Relaxed structures from a DFT study of F on O's site next to F on O's site in Al2O3 (R-3c)

They can include metastable forms, forms that only their symmetry keeps from distorting, and reference structures, such as a clean host or a free molecule. Many lattices were held, and may come from another functional. Learned potentials proposed many of the starting structures, and made any amorphous part.

A supercell with the defect (76 Al, 2 F and 112 O atoms, charge -2), relaxed in r2SCAN:
190
Lattice="4.7596 10.9917 -4.3321 7.1393 -9.6178 -4.3321 -11.8989 -1.374 -4.3321" pbc="T T T"
O -1.719 0.02 -11.757
Al -0.016 0.009 -11.064
Al 0.005 -2.74 -10.586
Al -2.384 1.373 -10.591
Al 2.387 1.38 -10.621
O -3.106 -5.292 -9.777
O -3.109 -2.818 -9.75
O 4.022 -1.276 -9.761
O 1.459 0.012 -9.769
O 4.031 1.25 -9.753
O 1.643 2.855 -9.764
O -0.908 -4.109 -9.741
O 1.661 -2.86 -9.748
O -0.712 -1.271 -9.713
O -3.328 0.015 -9.719
O 6.191 -0.029 -9.749
O 8.666 1.172 -9.7
O -0.726 1.268 -9.741
O -3.115 2.861 -9.742
O -0.938 4.132 -9.721
O -3.115 5.391 -9.741
F -3.003 -7.624 -9.28
Al -4.76 -5.481 -8.879
Al 0.016 -5.489 -8.909
Al -2.376 -1.356 -8.903
Al 2.38 -1.366 -8.913
Al 7.132 -1.386 -8.904
Al 4.753 2.744 -8.916
Al -4.754 2.757 -8.908
Al -0.001 2.752 -8.906
Al -2.393 6.881 -8.91
Al -4.878 -8.276 -8.578
Al -2.38 -4.11 -8.433
Al 2.388 -4.119 -8.423
Al -4.755 0.004 -8.419
Al 0.003 0.002 -8.422
Al 4.76 -0.006 -8.431
Al 9.493 -0.013 -8.398
Al -2.373 4.127 -8.424
Al 2.381 4.121 -8.442
Al -4.787 8.23 -8.429
O -3.86 -9.602 -7.655
O 0.734 -6.76 -7.588
O -1.468 -5.509 -7.601
O 3.303 -5.492 -7.582
O -4.028 -4.212 -7.582
O 0.724 -4.24 -7.595
O 5.502 -4.236 -7.581
O -6.406 -2.633 -7.575
O -1.653 -2.639 -7.581
O 3.118 -2.639 -7.589
O 7.859 -2.636 -7.581
O -3.837 -1.371 -7.573
O 0.927 -1.381 -7.604
O 5.669 -1.384 -7.582
O 10.44 -1.373 -7.569
O -6.394 -0.11 -7.58
O -1.655 -0.113 -7.592
O 3.117 -0.115 -7.609
O 7.84 -0.131 -7.561
O -4.02 1.491 -7.578
O 0.734 1.487 -7.594
O 5.492 1.48 -7.588
O 3.312 2.742 -7.605
O 8.041 2.74 -7.58
O -6.174 2.778 -7.593
O -1.456 2.755 -7.582
O -4.012 4.024 -7.576
O 0.728 4.017 -7.597
O 5.495 4.011 -7.598
O -6.401 5.615 -7.581
O -1.65 5.609 -7.572
O 3.108 5.612 -7.593
O -3.841 6.868 -7.582
O 0.919 6.865 -7.582
O -6.425 8.123 -7.553
O -1.652 8.129 -7.584
O -4.04 9.717 -7.588
O -6.433 -8.353 -7.548
O -1.607 -8.383 -7.544
O -4.11 -6.723 -7.52
O -6.248 -5.457 -7.549
Al -2.42 -6.882 -6.775
Al -7.084 1.392 -6.751
Al 4.768 5.503 -6.762
Al -7.142 -6.864 -6.739
Al 2.383 -6.874 -6.738
Al 4.761 -2.757 -6.729
Al -4.756 -2.745 -6.735
Al 0.002 -2.747 -6.747
Al 9.511 -2.7 -6.737
Al -2.368 1.373 -6.736
Al 2.385 1.36 -6.724
Al 7.132 1.372 -6.732
Al -4.756 5.5 -6.739
Al 0.006 5.488 -6.739
Al -2.393 9.607 -6.744
Al 2.35 -9.641 -6.26
Al -0.012 -5.505 -6.264
Al -7.135 -1.388 -6.253
Al -2.377 -1.374 -6.255
Al 2.381 -1.379 -6.265
Al -4.733 2.762 -6.258
Al 4.763 2.753 -6.272
Al -9.424 2.867 -6.322
Al -2.375 6.863 -6.26
Al 2.384 6.883 -6.265
Al 7.143 6.888 -6.272
Al -4.774 -5.499 -6.247
Al 4.771 -5.509 -6.241
Al 7.126 -1.368 -6.25
Al 0.013 2.72 -6.25
O 1.459 -2.78 -5.469
O 1.678 0.095 -5.481
O -0.963 1.351 -5.466
O -7.8 2.656 -5.459
O 1.703 2.689 -5.496
O 4.065 4.281 -5.477
O 1.635 -8.138 -5.425
O -0.929 -6.87 -5.422
O 3.799 -6.861 -5.415
O -3.111 -5.602 -5.414
O 1.635 -5.606 -5.424
O 6.355 -5.533 -5.362
O -5.491 -4.008 -5.406
O -0.737 -4.017 -5.428
O 4.021 -4.006 -5.42
O -3.298 -2.754 -5.417
O -8.083 -2.741 -5.408
O 6.213 -2.734 -5.405
O -5.474 -1.496 -5.414
O -0.739 -1.489 -5.429
O 4.031 -1.489 -5.417
O -3.111 0.102 -5.412
O 6.4 0.114 -5.41
O -5.636 1.388 -5.416
O 3.858 1.374 -5.429
O -3.104 2.647 -5.41
O 6.404 2.647 -5.416
O -5.472 4.243 -5.416
O -0.706 4.218 -5.396
O -3.29 5.495 -5.412
O 1.466 5.501 -5.419
O 6.235 5.509 -5.425
O -0.729 6.745 -5.415
O 4.038 6.775 -5.429
O 1.64 8.321 -5.401
O 6.392 8.329 -5.413
O 3.791 9.621 -5.372
O -10.357 -1.576 -5.341
O -7.73 0.088 -5.343
Al 4.717 -8.312 -4.591
Al -2.38 -4.123 -4.575
Al 2.371 -4.119 -4.584
Al -9.503 -0.047 -4.647
Al -4.746 -0.006 -4.57
Al 4.749 0.001 -4.571
Al -2.372 4.12 -4.561
Al 2.432 4.137 -4.641
Al 4.745 8.265 -4.583
Al 0.035 -0.028 -4.522
Al 2.381 -6.868 -4.1
Al -4.754 -2.749 -4.09
Al -0.002 -2.745 -4.108
Al 4.737 -2.738 -4.077
Al -7.118 1.359 -4.086
Al -2.365 1.364 -4.088
Al 0.019 5.484 -4.08
Al 4.787 5.521 -4.113
Al 2.417 1.427 -4.024
O 0.679 1.354 -3.614
O 0.76 -1.315 -3.369
O 3.29 3.007 -3.423
O 3.105 -5.38 -3.253
O 0.917 -4.131 -3.272
O -4.022 -1.275 -3.252
O 3.317 -0.01 -3.253
O 3.132 5.46 -3.272
O -1.656 -2.854 -3.25
O 3.088 -2.849 -3.246
O -6.198 -0.012 -3.232
O -1.463 0.051 -3.182
O -4.027 1.259 -3.246
O -1.654 2.863 -3.241
O 0.993 4.117 -3.221
Al 0.071 2.65 -2.557
Al -2.355 -1.349 -2.384
Al 2.261 -1.333 -2.413
F 2.153 1.804 -2.004
Al -0.317 0.421 -1.401
